Relaxed structures: P-3m1 Ac2O3(0001) on F-43m InP(111)A

4 cells of Ac2O3(0001) on 4 of InP(111)A, with [2-1-10] along [10-1]; the film is strained by +1.9% and +1.9% in the plane and −2.0% along its normal. The learned potential PET-MAD placed the film on the substrate, for up to three pairs of terminations. DFT then relaxed up to 6 Å on each side of the interface, with the rest of the substrate held and the rest of the film rigid, and the same atoms of each slab alone.

The interface (24 Ac, 28 In, 36 O and 28 P atoms), relaxed in r2SCAN+rVV10:
116
Lattice="8.3241 0 0 4.162 7.2089 0 0 0 53.76" pbc="T T F"
In 2.091 1.188 6.743
P 10.403 6.006 7.821
P 4.054 2.339 8.037
P 8.445 2.329 8.029
P 6.247 6.134 8.041
In 6.249 3.601 8.553
In 10.407 3.769 8.964
In 8.472 7.128 8.968
In 12.339 7.119 8.964
P 6.243 3.603 11.248
P 2.084 3.61 11.494
P 4.159 7.205 11.492
P 8.328 7.207 11.494
In 2.081 1.202 12.262
In 6.243 1.202 12.262
In 4.162 4.806 12.262
In 8.324 4.806 12.262
P 2.081 1.202 14.811
P 6.243 1.202 14.811
P 4.162 4.806 14.811
P 8.324 4.806 14.811
In 4.162 2.403 15.66
In 8.324 2.403 15.66
In 6.243 6.007 15.66
In 10.405 6.007 15.66
P 4.162 2.403 18.209
P 8.324 2.403 18.209
P 6.243 6.007 18.209
P 10.405 6.007 18.209
In 0 0 19.058
In 4.162 0 19.058
In 2.081 3.604 19.058
In 6.243 3.604 19.058
P 0 0 21.607
P 4.162 0 21.607
P 2.081 3.604 21.607
P 6.243 3.604 21.607
In 2.081 1.202 22.457
In 6.243 1.202 22.457
In 4.162 4.806 22.457
In 8.324 4.806 22.457
P 2.078 1.198 24.996
P 6.262 1.203 24.995
P 4.174 4.82 24.995
P 8.341 4.815 25.044
In 4.168 2.405 25.773
In 8.332 2.39 25.894
In 6.236 6.019 25.894
In 10.44 6.027 25.901
P 4.166 2.403 28.335
P 8.329 2.127 28.447
P 6.008 6.146 28.448
P 10.698 6.174 28.455
In 6.374 3.678 28.781
In 10.287 3.695 28.78
In 8.345 7.058 28.78
O 6.288 3.628 30.99
O 10.384 3.632 30.989
O 8.34 7.173 30.988
Ac 4.174 2.407 31.627
Ac 8.337 2.409 31.667
Ac 6.258 6.011 31.668
Ac 10.422 6.016 31.671
O 0.017 0.007 31.822
O 2.313 1.332 33.143
O 6.041 1.33 33.142
O 4.176 4.562 33.143
O 8.335 4.811 33.069
Ac 0.015 0.005 34.601
Ac 4.176 0.043 34.643
Ac 2.129 3.589 34.643
Ac 6.222 3.589 34.642
O 8.338 2.377 35.253
O 6.23 6.027 35.253
O 10.445 6.027 35.252
O 4.175 2.407 35.384
O 0.014 0.004 37.133
O 4.176 0.004 37.133
O 2.095 3.609 37.133
O 6.257 3.609 37.133
Ac 4.176 2.407 37.794
Ac 8.338 2.407 37.794
Ac 6.257 6.012 37.794
Ac 10.419 6.012 37.794
O 2.095 1.207 39.291
O 6.257 1.207 39.291
O 4.176 4.811 39.291
O 8.338 4.811 39.291
Ac 0.014 0.005 40.788
Ac 4.176 0.005 40.788
Ac 2.095 3.61 40.788
Ac 6.257 3.61 40.788
O 4.176 2.407 41.451
O 8.338 2.407 41.451
O 6.257 6.012 41.451
O 10.419 6.012 41.451
O 0.015 0.005 43.227
O 4.177 0.005 43.227
O 2.096 3.609 43.227
O 6.258 3.609 43.227
Ac 4.172 2.41 43.903
Ac 8.334 2.41 43.903
Ac 6.253 6.014 43.903
Ac 10.415 6.014 43.903
O 2.085 1.204 45.275
O 6.247 1.204 45.275
O 4.166 4.808 45.275
O 8.328 4.808 45.275
Ac 0.006 0.002 46.807
Ac 4.168 0.002 46.807
Ac 2.087 3.607 46.807
Ac 6.249 3.607 46.807
O 4.167 2.403 47.237
O 8.329 2.403 47.237
O 6.248 6.008 47.237
O 10.41 6.008 47.237

The strained slab of P-3m1 Ac2O3(0001) alone (24 Ac and 36 O atoms), relaxed in r2SCAN+rVV10:
60
Lattice="8.3241 0 0 4.162 7.2089 0 0 0 30.24" pbc="T T F"
O 2.093 3.59 6.992
O 6.256 3.589 6.987
O 4.174 7.194 6.993
O 8.337 7.193 6.991
Ac 4.175 2.387 7.539
Ac 8.335 2.388 7.539
Ac 6.256 5.99 7.539
Ac 10.417 5.992 7.541
O 2.096 1.187 9.033
O 6.256 1.19 9.03
O 4.178 4.79 9.031
O 8.335 4.791 9.03
Ac 2.095 3.589 10.48
Ac 6.256 3.59 10.481
Ac 4.176 7.194 10.48
Ac 8.337 7.194 10.48
O 4.176 2.388 11.139
O 8.338 2.388 11.139
O 6.257 5.993 11.139
O 10.419 5.992 11.137
O 2.095 3.589 12.966
O 6.257 3.589 12.966
O 4.176 7.194 12.966
O 8.338 7.194 12.966
Ac 4.176 2.388 13.627
Ac 8.338 2.388 13.627
Ac 6.257 5.992 13.627
Ac 10.419 5.992 13.627
O 2.095 1.187 15.124
O 6.257 1.187 15.124
O 4.176 4.792 15.124
O 8.338 4.792 15.124
Ac 2.095 3.59 16.621
Ac 6.257 3.59 16.621
Ac 4.176 7.195 16.621
Ac 8.338 7.195 16.621
O 4.176 2.388 17.284
O 8.338 2.388 17.284
O 6.257 5.993 17.284
O 10.419 5.993 17.284
O 2.096 3.59 19.06
O 6.258 3.59 19.06
O 4.177 7.194 19.06
O 8.339 7.194 19.06
Ac 4.172 2.39 19.736
Ac 8.334 2.39 19.736
Ac 6.253 5.995 19.736
Ac 10.415 5.995 19.736
O 2.085 1.184 21.108
O 6.247 1.184 21.108
O 4.166 4.789 21.108
O 8.328 4.789 21.108
Ac 2.087 3.587 22.64
Ac 6.249 3.587 22.64
Ac 4.168 7.192 22.64
Ac 8.33 7.192 22.64
O 4.167 2.384 23.07
O 8.329 2.384 23.07
O 6.248 5.988 23.07
O 10.41 5.988 23.07

The interface (24 Ac, 28 In, 36 O and 28 P atoms), relaxed in r2SCAN+rVV10:
116
Lattice="8.3241 0 0 4.162 7.2089 0 0 0 56" pbc="T T F"
P 4.209 2.432 7.616
P 8.28 2.431 7.613
P 6.242 5.951 7.613
In 0.385 0.223 8.714
In 3.786 0.215 8.706
In 2.081 3.165 8.713
In 6.245 3.604 8.689
P 10.407 3.626 11.223
P 8.344 7.197 11.222
P 12.468 7.197 11.224
P 6.245 3.603 11.25
In 2.082 1.201 12.089
In 6.243 1.217 12.074
In 4.178 4.798 12.073
In 8.311 4.798 12.073
P 2.081 1.202 14.629
P 6.243 1.202 14.629
P 4.162 4.806 14.629
P 8.324 4.806 14.629
In 4.162 2.403 15.479
In 8.324 2.403 15.479
In 6.243 6.007 15.479
In 10.405 6.007 15.479
P 4.162 2.403 18.028
P 8.324 2.403 18.028
P 6.243 6.007 18.028
P 10.405 6.007 18.028
In 0 0 18.877
In 4.162 0 18.877
In 2.081 3.604 18.877
In 6.243 3.604 18.877
P 0 0 21.426
P 4.162 0 21.426
P 2.081 3.604 21.426
P 6.243 3.604 21.426
In 2.081 1.202 22.276
In 6.243 1.202 22.276
In 4.162 4.806 22.276
In 8.324 4.806 22.276
P 2.081 1.202 24.824
P 6.243 1.202 24.824
P 4.162 4.806 24.824
P 8.324 4.806 24.824
In 4.169 2.411 25.681
In 8.313 2.409 25.709
In 6.249 5.995 25.673
In 10.407 6.009 25.662
P 6.204 5.855 28.213
P 4.281 2.51 28.288
P 8.079 2.531 28.274
P 10.464 6.058 28.268
In 4.072 0.017 28.492
In 10.327 3.537 28.486
In 0.141 0.14 29.002
In 6.13 3.725 29.999
P 4.227 6.801 31.41
O 1.315 0.405 32.243
O 7.88 4.234 32.93
O 5.411 0.616 33.168
Ac 3.272 1.6 33.4
Ac 7.584 1.799 33.383
Ac 9.919 5.485 33.412
O 3.502 4.003 33.524
Ac 5.702 5.161 33.454
O 9.611 2.471 34.845
O 7.309 6.667 34.802
O 11.865 6.738 34.914
O 5.883 2.985 34.973
Ac 1.373 0.486 36.425
Ac 5.631 0.581 36.386
Ac 3.562 4.096 36.362
Ac 7.679 4.076 36.423
O 9.787 5.327 36.912
O 3.548 1.748 37.038
O 5.586 5.247 37.079
O 7.628 1.74 37.158
O 1.436 0.512 38.905
O 5.598 0.512 38.905
O 3.517 4.117 38.905
O 7.679 4.117 38.905
Ac 3.518 1.714 39.566
Ac 7.68 1.714 39.566
Ac 5.599 5.318 39.566
Ac 9.761 5.318 39.566
O 5.598 2.914 41.063
O 9.761 2.914 41.063
O 7.679 6.519 41.063
O 11.842 6.519 41.063
Ac 1.437 0.512 42.561
Ac 5.599 0.512 42.561
Ac 3.518 4.116 42.561
Ac 7.68 4.116 42.561
O 3.518 1.714 43.223
O 7.68 1.714 43.223
O 5.599 5.318 43.223
O 9.761 5.318 43.223
O 1.437 0.512 44.999
O 5.599 0.512 44.999
O 3.518 4.117 44.999
O 7.681 4.117 44.999
Ac 3.513 1.712 45.675
Ac 7.675 1.712 45.675
Ac 5.594 5.316 45.675
Ac 9.757 5.316 45.675
O 5.589 2.917 47.048
O 9.751 2.917 47.048
O 7.67 6.522 47.048
O 11.832 6.522 47.048
Ac 1.428 0.514 48.58
Ac 5.59 0.514 48.58
Ac 3.51 4.119 48.58
Ac 7.671 4.119 48.58
O 3.509 1.718 49.01
O 7.671 1.718 49.01
O 5.59 5.322 49.01
O 9.752 5.322 49.01
